Relaxed surfaces of BaSe2S (Cmm2)

Miller indices refer to the conventional cell with roughly a = 10.1 Å, b = 10.2 Å, c = 4.2 Å. A slab's termination, or an adsorbate's site, needn't be the most stable one. Unless it was free, the lattice is the bulk crystal's, which may come from another functional.

A (021) slab (8 Ba, 8 S and 16 Se atoms), relaxed in r2SCAN+rVV10 with the first 12 atoms held:
32
Lattice="8.2979 0 0 -1.9986 8.0537 0 0 0 27.9004" pbc="T T F"
S 2.152 0.705 12.45
Ba 0.031 3.221 12.393
S 6.133 5.795 12.45
Ba 3.18 7.248 12.393
Se -1.614 7.753 13.385
Se 5.39 2.275 13.582
Se 0.943 5.752 14.318
Se 2.811 4.292 14.497
Ba 3.091 0.827 15.602
Ba 6.241 4.854 15.602
S 0.064 2.338 15.659
S 4.045 7.428 15.659
Se 5.01 2.571 7.892
Se 6.859 1.125 8.055
Ba 2.225 1.473 9.304
S -0.054 4.189 9.279
Ba 5.405 5.539 9.304
S 2.22 7.097 9.279
Se 7.469 0.648 10.3
Se 0.505 6.095 10.29
Se 3.059 4.098 11.066
Se 4.927 2.637 11.268
Se 6.579 1.344 16.609
Se 3.319 3.894 16.781
Se -1.136 7.379 17.693
Se 0.747 5.906 17.883
S 3.993 0.987 18.724
Ba 1 2.579 18.698
S 6.303 3.941 18.724
Ba 4.037 6.462 18.698
Se 4.696 2.817 19.777
Se 1.303 5.472 20.125

A (110) slab (8 Ba, 8 S and 16 Se atoms), relaxed in r2SCAN+rVV10:
32
Lattice="7.1786 0 0 0 8.3242 0 0 0 30.1558" pbc="T T F"
Se 3.675 3.934 8.005
Ba 0.048 4.121 8.398
Se 4.62 5.964 8.805
Se 4.855 2.163 9.102
S 1.352 1.984 10.198
S 1.343 6.111 10.284
Se 7.094 0.748 11.383
Ba 3.53 8.301 11.437
Ba 3.661 4.116 11.515
Se 0.045 4.908 11.635
S 5.824 1.939 12.794
S 5.783 6.164 12.781
Se 2.173 2.097 13.685
Se 2.179 6.285 13.701
Ba 7.101 8.296 15.037
Se 3.525 3.48 15.069
Ba 7.153 4.134 15.119
Se 3.551 7.642 15.087
Se 4.897 2.123 16.455
Se 4.903 6.259 16.471
S 1.292 2.001 17.375
S 1.251 6.101 17.361
Se 7.031 0.746 18.521
Ba 3.415 8.278 18.64
Ba 3.546 4.139 18.719
Se 7.16 4.91 18.772
S 5.733 1.949 19.872
S 5.724 6.146 19.958
Se 2.221 6.325 21.053
Se 2.456 1.802 21.351
Ba 7.028 8.283 21.758
Se 3.401 8.096 22.151

A (021) slab (16 Ba, 16 S and 32 Se atoms), relaxed in r2SCAN+rVV10 with the first 26 atoms held:
64
Lattice="8.2979 0 0 3.9972 16.1073 0 0 0 28.6365" pbc="T T F"
S 6.146 0.705 12.45
Ba 8.267 3.221 12.393
S 2.165 5.795 12.45
Ba 5.118 7.248 12.393
S 8.145 8.759 12.45
Ba 10.266 11.275 12.393
S 4.164 13.849 12.45
Ba 7.116 15.302 12.393
Se 9.912 7.753 13.385
Se 11.911 15.807 13.385
Se 2.908 2.275 13.582
Se 4.907 10.328 13.582
Se 7.354 5.752 14.318
Se 9.353 13.806 14.318
Se 5.487 4.292 14.497
Se 7.486 12.345 14.497
Ba 5.207 0.827 15.602
Ba 2.057 4.854 15.602
Ba 7.205 8.881 15.602
Ba 4.056 12.908 15.602
S 8.234 2.338 15.659
S 4.253 7.428 15.659
S 10.232 10.392 15.659
S 6.251 15.482 15.659
Se 1.703 1.332 16.595
Se 3.702 9.386 16.595
Se 3.252 2.57 7.903
Se 1.419 1.114 8.06
Se 2.919 8.751 8.052
Ba 2.824 5.66 9.245
Ba 6.054 1.519 9.307
S 8.311 4.191 9.271
S 6.066 7.141 9.256
Ba 8.296 9.384 9.308
S 10.435 12.245 9.253
S 8.106 15.134 9.27
Ba 4.924 13.71 9.368
Se 0.813 0.657 10.316
Se 7.756 6.102 10.274
Se 9.847 14.149 10.265
Se 2.857 8.701 10.42
Se 7.232 12.105 10.95
Se 5.211 4.121 11.053
Se 3.356 2.653 11.266
Se 5.349 10.655 11.264
Se 4.977 3.905 16.789
Se 6.957 11.922 16.776
Se 9.347 7.29 17.744
Se 11.295 15.341 17.674
Se 9.402 13.873 17.824
Se 7.456 5.802 17.861
Ba 4.312 6.723 18.719
Ba 9.494 10.6 18.723
Ba 7.505 2.485 18.782
S 6.366 9.117 18.807
S 4.045 11.998 18.788
Ba 6.183 14.676 18.797
S 4.371 1.065 18.869
S 2.133 3.994 18.893
Se 4.854 10.282 19.943
Se 3.112 2.411 20.085
Se 6.854 5.349 20.097
Se 8.86 13.43 20.074
Se 1.352 1.048 20.832

A (201) slab (16 Ba, 16 S and 32 Se atoms), relaxed in r2SCAN+rVV10 with the first 26 atoms held:
64
Lattice="8.2979 0 0 3.9446 16.0147 0 0 0 28.7108" pbc="T T F"
Se 4.81 2.667 11.998
Se 2.633 10.674 11.998
Se 2.942 1.65 13.063
Ba 8.24 3.216 13.11
Se 5.301 4.735 13.063
Ba 3.002 7.22 13.11
Se 9.063 9.658 13.063
Ba 6.063 11.224 13.11
Se 11.422 12.743 13.063
Ba 9.124 15.227 13.11
Se 6.506 7.714 14.108
Se 4.329 15.721 14.108
S 8.273 6.362 14.355
S 6.097 14.37 14.355
S 6.044 1.723 15.207
Se 2.722 4.263 15.226
S 3.867 9.73 15.207
Se 8.843 12.27 15.226
Ba 3.091 0.809 16.338
Se 0.854 3.246 16.29
Ba 6.152 4.812 16.338
Se 3.213 6.331 16.29
Ba 9.213 8.816 16.338
Se 6.976 11.253 16.29
Ba 3.975 12.82 16.338
Se 9.334 14.339 16.29
S 4.323 3.096 8.015
Se 6.032 1.791 8.398
Se 4.614 9.152 8.723
S 5.696 14.715 8.823
S 7.935 6.594 8.854
Se 9.11 15.988 9.64
Se 7.497 3.079 9.705
Se 2.868 8.034 9.842
Se 5.291 11.131 9.819
Ba 2.234 1.584 9.886
Ba 5.165 5.598 9.883
Ba 8.098 9.451 9.972
Ba 11.386 13.579 9.99
Se 8.507 6.174 10.941
Se 6.319 14.233 10.895
S 8.159 12.918 10.995
S 1.958 4.756 11.106
S 8.119 0.133 11.982
S 5.926 8.144 11.996
Se 6.539 1.315 17.355
Se 4.341 9.385 17.365
S 3.949 15.965 17.629
S 6.114 8.038 17.745
S 9.995 11.41 18.255
S 3.926 3.32 18.453
Se 8.92 5.992 18.517
Se 6.588 13.886 18.504
Ba 0.868 2.422 19.444
Ba 4.006 6.323 19.407
Ba 7.289 10.629 19.445
Ba 10.015 14.36 19.49
Se 7.088 4.955 19.632
Se 9.518 8.026 19.645
Se 4.795 12.77 19.635
Se 7.117 15.914 19.619
Se 4.634 2.786 20.524
Se 10.327 11.165 20.451
S 6.372 1.433 20.584

A (111) slab (6 Ba, 6 S and 12 Se atoms), relaxed in r2SCAN+rVV10 with the first 8 atoms held:
24
Lattice="7.1786 0 0 -0.1029 8.2973 0 0 0 26.0407" pbc="T T F"
S 5.839 2.237 11.501
Ba -0.051 5.206 12.099
Se 3.538 5.531 12.659
S 1.237 8.25 12.826
Se 0 1.703 13.213
Se 4.901 7.416 13.153
Ba 3.589 2.102 13.899
Se 2.175 5.023 14.54
S 5.92 0.3 7.967
Ba 7.117 3.068 8.692
Se 3.48 3.42 9.016
S 1.176 6.22 9.252
Se 4.904 5.257 9.376
Se 7.04 7.977 9.715
Ba 3.534 8.16 10.194
Se 2.219 2.861 10.938
S 5.851 4.392 15.113
Ba 0.023 7.455 15.763
S 1.361 2.077 16.414
Se 3.447 7.54 16.354
Se -0.028 3.759 16.816
Se 4.93 1.116 16.886
Ba 3.578 4.15 17.314
Se 2.163 6.911 18.24

A (001) slab (6 Ba, 6 S and 12 Se atoms), relaxed in r2SCAN+rVV10 with the first 12 atoms held:
24
Lattice="7.1786 0 0 0.1029 7.1779 0 0 0 28.1511" pbc="T T F"
Se 5.004 2.206 11.927
Se 2.278 4.972 11.927
S 1.34 1.321 12.062
S 5.942 5.857 12.062
Se 0 0 13.275
Ba 3.589 0 14.069
Ba 0.051 3.589 14.069
Se 3.641 3.589 14.717
Se 5.004 2.206 16.089
Se 2.278 4.972 16.089
S 1.34 1.321 16.224
S 5.942 5.857 16.224
S 1.309 1.29 8.091
S 5.973 5.888 8.091
Se 0 0 9.355
Ba 3.589 0 9.82
Ba 0.051 3.589 9.82
Se 3.641 3.589 10.598
Se 0 0 17.408
Ba 3.589 0 18.279
Ba 0.051 3.589 18.279
Se 3.641 3.589 18.831
Se 5.001 2.209 20.21
Se 2.281 4.969 20.21

A (221) slab (8 Ba, 8 S and 16 Se atoms), relaxed in r2SCAN+rVV10 with the first 11 atoms held:
32
Lattice="7.1786 0 0 -0.1029 10.9916 0 0 0 26.6878" pbc="T T F"
Se 0 2.572 12.411
S 1.34 0.79 12.619
Se 2.175 6.143 12.577
Ba 3.589 3.173 12.929
Ba -0.051 8.669 12.929
Se 5.004 0.11 13.201
S 5.839 5.668 13.336
Se 3.538 9.159 13.352
Se 0 5.724 15.129
S 1.34 3.943 15.337
Se 2.175 9.295 15.295
S 5.492 9.146 8.637
Se -0.041 10.338 9.567
Se 2.378 3.337 9.797
S 1.368 8.727 10.055
Ba 3.618 0.031 10.351
Ba 7.092 5.407 10.367
Se 3.236 5.463 10.458
Se 4.874 8.01 10.451
S 5.813 2.531 10.661
Ba 0.054 0.792 15.579
Ba 3.684 6.279 15.772
S 5.741 8.898 15.907
Se 5.014 3.199 16.095
Se 3.511 1.362 16.286
Se 6.947 9.285 17.747
Ba 3.684 9.51 18.149
Se 2.159 1.46 18.241
Ba 0.203 4.28 18.194
S 1.764 6.913 18.329
Se 5.24 6.647 18.793
Se 3.263 5.328 18.985

A (311) slab (10 Ba, 10 S and 20 Se atoms), relaxed in r2SCAN+rVV10 with the first 14 atoms held:
40
Lattice="8.2979 0 0 4.0336 10.1312 0 0 0 27.7337" pbc="T T F"
S 3.867 9.384 11.639
Ba 8.24 2.541 11.727
S 8.273 5.92 11.905
Se 2.942 1.042 12.181
Ba 9.213 8.877 13.002
Se 2.722 4.207 13.399
Se 3.213 6.507 13.749
Se 4.418 9.663 13.791
S 6.044 1.794 14.19
Ba 6.152 5.082 14.278
S 6.186 8.461 14.456
Se 9.152 3.583 14.732
Ba 3.091 1.287 15.553
Se 8.932 6.748 15.95
Ba 5.485 3.712 8.205
Se 10.825 9.282 8.196
Se 7.569 1.404 8.544
Se 8.815 4.376 8.629
S 2.364 3.155 9.084
S 5.805 6.707 9.097
Ba 6.011 9.917 9.338
Se 9.059 8.644 9.625
Ba 2.763 6.123 10.39
Se 4.858 1.614 10.899
Se 6.447 7.012 11.244
Se 5.297 3.93 11.294
Se 9.4 9.052 16.302
Se 6.561 2.115 16.351
Ba 4.1 7.646 16.732
S 3.969 4.308 16.774
S 8.32 0.895 17.041
Se 7.087 6.138 17.33
Ba 9.26 3.872 18.03
Se 6.515 9.206 18.784
Se 4.735 4.559 18.879
Se 3.005 1.378 18.975
Ba 6.004 0.19 19.234
S 6.445 3.237 19.379
S 3.127 7.609 19.681
Se 4.779 8.816 20.491

A (130) slab (16 Ba, 16 S and 32 Se atoms), relaxed in r2SCAN+rVV10:
64
Lattice="8.3242 0 0 0 16.1437 0 0 0 28.5672" pbc="T T F"
Se 4.247 14.944 8.038
Ba 4.25 6.744 8.39
S 2.179 11.461 8.845
S 6.259 11.483 8.882
Se 2.135 4.123 8.995
Se 6.203 4.097 9.001
Se 7.479 9.705 9.345
Se 2.26 15.226 9.327
Se 3.457 9.811 9.528
Se 6.117 15.233 9.498
Ba 0.077 1.662 9.834
Ba 4.212 1.603 9.937
S 2.243 8.005 10.193
S 6.287 7.993 10.233
Se 0.771 4.831 10.827
Ba 8.317 12.731 10.837
Se 4.902 4.729 10.92
Ba 4.158 12.864 10.948
S 6.425 1.773 12.238
S 2.166 1.765 12.258
Se 2.037 10.715 12.423
Se 6.214 10.714 12.434
Ba 0.035 8.132 12.582
Se 2.087 5.37 12.741
Ba 4.189 8.171 12.745
Se 7.618 16.051 12.714
Se 6.258 5.401 12.753
Se 3.406 16.115 12.85
S 2.181 14.321 13.211
S 6.348 14.312 13.189
Ba 0.07 3.226 14.277
Ba 4.232 3.204 14.29
Se 0.679 11.274 14.288
Se 4.842 11.299 14.279
S 2.186 8.261 15.378
S 6.343 8.253 15.356
Se 7.568 6.459 15.717
Se 2.095 1.029 15.814
Se 6.249 1.06 15.826
Ba 0.027 14.403 15.822
Se 3.456 6.523 15.853
Ba 4.197 14.441 15.985
Se 2.052 11.86 16.133
Se 6.199 11.859 16.144
S 2.262 4.657 16.329
S 6.328 4.665 16.309
Se 0.74 1.701 17.647
Ba 8.32 9.709 17.619
Se 4.933 1.599 17.74
Ba 4.155 9.842 17.73
S 2.125 14.581 18.335
S 6.406 14.568 18.375
Ba 0.05 4.827 18.63
Ba 4.239 4.768 18.733
Se 7.619 12.763 19.039
Se 1.955 7.34 19.069
Se 6.422 7.348 19.24
Se 3.317 12.869 19.223
Se 2.04 2.333 19.566
Se 6.297 2.307 19.572
S 2.097 11.091 19.686
S 6.342 11.113 19.722
Ba 0.088 15.829 20.177
Se 0.085 7.63 20.529

A (131) slab (10 Ba, 10 S and 20 Se atoms), relaxed in r2SCAN+rVV10 with the first 16 atoms held:
40
Lattice="8.2979 0 0 4.0863 10.2043 0 0 0 29.482" pbc="T T F"
S 6.146 0.19 12.779
Se 7.354 5.568 12.966
Ba 7.205 8.942 13.2
Se 2.908 2.035 13.36
Se 5.487 4.238 13.594
S 4.253 7.58 13.711
Se 12 9.733 13.984
Ba 2.057 5.119 14.467
S 8.234 2.749 15.312
Se 9.442 8.127 15.498
Ba 5.207 1.297 15.733
Se 4.996 4.595 15.893
Se 7.575 6.797 16.127
S 6.34 10.14 16.244
Se 1.703 2.088 16.516
Ba 4.145 7.678 16.999
Se 3.163 0.84 8.055
Se 5.66 9.385 8.485
Ba 9.965 10.019 9.593
Se 5.377 3.018 10.323
S 8.073 7.722 10.273
Se 4.823 9.719 10.696
Ba 5.01 6.361 10.817
Se 3.436 1.752 10.973
S 2.162 5.046 11.19
Se 9.831 7.147 11.548
Ba 8.288 2.537 12.045
S 10.303 5.269 17.881
Se 7.488 0.523 18.168
Ba 7.159 3.876 18.228
Se 7.102 7.143 18.413
S 4.223 2.403 18.686
Se 9.68 9.424 18.818
Se 3.759 4.53 19.098
Ba 6.367 10.132 19.474
S 4.317 7.703 20.321
Ba 9.529 6.625 20.634
Se 9.176 9.759 21.088
S 6.843 4.955 21.189
Se 6.02 6.983 21.593

A (010) slab (12 Ba, 12 S and 24 Se atoms), relaxed in r2SCAN+rVV10:
48
Lattice="8.3242 0 0 0 10.2246 0 0 0 30.9186" pbc="T T F"
Se 7.414 0 7.991
S 6.243 1.877 8.117
S 6.243 8.347 8.117
Se 4.367 5.112 8.187
Se 2.333 5.112 9.433
Se 6.127 5.112 9.804
Ba 8.262 2.54 10.348
Ba 8.262 7.684 10.348
Ba 4.276 2.607 10.562
Ba 4.276 7.618 10.562
Se 2.103 0 10.794
Se 6.253 0 11.027
Se 0.758 0 12.789
S 2.17 3.255 12.93
Se 7.647 5.112 12.91
S 2.17 6.97 12.93
Se 4.884 0 12.967
S 6.427 3.236 12.96
Se 3.401 5.112 13.033
S 6.427 6.989 12.96
Se 2.046 0 14.8
Se 6.296 0 14.883
Ba 4.227 2.527 15.448
Ba 4.227 7.698 15.448
Ba 0.065 2.585 15.471
Ba 0.065 7.639 15.471
Se 2.134 5.112 16.036
Se 6.208 5.112 16.119
Se 7.564 0 17.886
Se 3.485 0 18.008
S 2.265 1.877 17.959
S 6.332 1.858 17.988
Se 0.722 5.112 17.951
S 2.265 8.348 17.959
S 6.332 8.367 17.988
Se 4.92 5.112 18.13
Se 2.091 5.112 19.892
Se 6.265 5.112 20.125
Ba 0.114 2.505 20.356
Ba 0.114 7.719 20.356
Ba 4.1 2.572 20.57
Ba 4.1 7.653 20.57
Se 1.965 0 21.115
Se 6.496 0 21.485
Se 0.205 0 22.732
S 2.081 3.235 22.801
S 2.081 6.99 22.801
Se 3.252 5.112 22.928

A (100) slab (12 Ba, 12 S and 24 Se atoms), relaxed in r2SCAN+rVV10:
48
Lattice="8.3242 0 0 0 10.0791 0 0 0 31.1369" pbc="T T F"
Se 4.964 5.04 7.926
Se 6.281 3.088 7.97
Se 6.281 6.991 7.97
Se 8.086 0 8.346
S 1.697 0 9.499
S 6.498 0 9.936
Ba 4.278 2.562 10.36
Ba 4.278 7.517 10.36
Ba 8.271 2.507 10.558
Ba 8.271 7.572 10.558
S 2.147 5.04 10.982
S 6.287 5.04 11.149
Se 3.33 5.04 12.912
Se 4.764 0 12.983
Se 2.067 1.927 13.001
Se 6.131 1.948 13.034
Se 7.509 5.04 13.024
Se 6.131 8.131 13.034
Se 2.067 8.152 13.001
Se 0.684 0 13.097
S 2.154 5.04 14.819
S 6.292 5.04 14.901
Ba 8.321 2.521 15.55
Ba 8.321 7.558 15.55
Ba 4.158 2.519 15.587
Ba 4.158 7.56 15.587
S 2.13 0 16.236
S 6.316 0 16.318
Se 4.846 5.04 18.04
Se 3.347 0 18.113
Se 1.968 3.092 18.103
Se 6.23 3.112 18.136
Se 1.968 6.987 18.103
Se 6.23 6.967 18.136
Se 7.492 0 18.225
Se 0.602 5.04 18.154
S 2.125 0 19.988
S 6.309 0 20.154
Ba 4.109 2.533 20.579
Ba 4.109 7.546 20.579
Ba 0.116 2.478 20.777
Ba 0.116 7.601 20.777
S 2.336 5.04 21.201
S 5.859 5.04 21.638
Se 3.924 5.04 22.791
Se 0.802 0 23.211
Se 2.119 1.952 23.167
Se 2.119 8.127 23.167
